Relaxed structures from a DFT study of the aqueous equilibrium [TaO(OH)3(H2O)2] ⇌ [TaO(OH)4(H2O)]⁻ + H⁺

They can include metastable forms and fragments. Learned potentials proposed many of the starting structures.

A dissolved species with 12 outer waters (30 H, 18 O and 1 Ta atoms, charge -1, singlet), relaxed in B3LYP-D4 in a continuum of water:
49
pbc="F F F"
Ta 0.628 -0.084 0.133
O -0.892 0.772 -1.465
O 1.599 -0.479 -1.575
O 1.822 -0.763 1.298
O -0.912 0.321 1.383
O 1.179 1.804 0.213
O -0.462 -1.832 -0.216
H -1.877 0.695 -1.442
H -0.597 0.842 -2.392
H 2.068 -1.338 -1.691
H -1.523 -0.385 1.635
H 0.62 2.561 -0.098
H -0.278 -2.224 -1.081
O 2.665 -3.333 0.915
H 1.814 -3.78 1.098
H 2.446 -2.383 1.089
O -0.058 -3.869 1.492
H -0.724 -4.558 1.354
H -0.277 -3.139 0.848
O -2.508 2.45 0.733
H -1.91 1.718 1.033
H -3.064 2 0.068
O -3.128 -1.809 0.116
H -3.491 -2.619 -0.272
H -2.141 -1.864 -0.024
O -0.451 3.874 -0.525
H -0.464 3.762 -1.503
H -1.259 3.427 -0.18
O 2.882 -2.93 -1.777
H 2.806 -3.176 -0.818
H 2.323 -3.569 -2.245
O 2.51 2.528 2.443
H 2.526 3.497 2.461
H 2.034 2.294 1.602
O 0.7 -2.042 3.528
H 1.126 -1.495 2.83
H 0.337 -2.787 3.008
O 0.955 1.473 4.472
H 1.507 1.88 3.762
H 0.871 2.165 5.143
O -3.574 0.546 -1.131
H -3.541 -0.354 -0.708
H -4.153 0.462 -1.903
O -0.168 3.579 -3.29
H -0.996 3.613 -3.793
H 0.19 2.678 -3.455
O 0.851 1.003 -3.653
H 1.235 0.392 -2.961
H 0.755 0.475 -4.459

A dissolved species with 12 outer waters (30 H, 18 O and 1 Ta atoms, charge -1, singlet), relaxed in B3LYP-D4 in a continuum of water:
49
pbc="F F F"
Ta 0.642 0.088 -0.057
O -0.457 0.826 -2.086
O 2.257 0.217 -1.256
O 1.463 -0.301 1.51
O -1.248 -0.191 0.537
O 0.563 2.061 0.228
O 0.477 -1.758 -0.904
H -1.376 1.189 -1.978
H -0.466 0.252 -2.894
H 2.333 -0.35 -2.041
H -1.713 -1.026 0.324
H 0.485 2.658 -0.542
H -0.376 -2.222 -0.806
O 1.721 -1.99 -3.197
H 2.082 -2.871 -3.375
H 1.244 -2.049 -2.315
O 0.579 -1.584 5.267
H 1.357 -1.593 5.845
H 0.584 -0.689 4.842
O -2.898 1.975 -1.758
H -2.835 2.892 -2.065
H -2.981 2.036 -0.77
O -0.349 -0.685 -4.353
H 0.403 -1.264 -4.07
H -1.106 -1.282 -4.448
O -2.048 -2.769 -0.133
H -1.781 -3.346 0.63
H -2.841 -3.166 -0.521
O 1.066 -2.717 2.746
H 1.211 -1.875 2.245
H 0.922 -2.416 3.672
O 0.513 0.726 3.816
H 1.094 1.456 4.074
H 0.88 0.397 2.95
O -1.1 -4.147 1.991
H -0.295 -3.622 2.256
H -0.761 -5.023 1.754
O -2.968 1.832 0.963
H -2.365 1.048 0.868
H -2.386 2.511 1.37
O -0.928 3.454 2.027
H -0.322 2.965 1.412
H -0.896 4.375 1.727
O 3.288 2.62 -1.933
H 2.961 1.715 -1.68
H 3.838 2.479 -2.718
O 0.649 3.408 -2.355
H 0.267 2.516 -2.494
H 1.618 3.238 -2.304
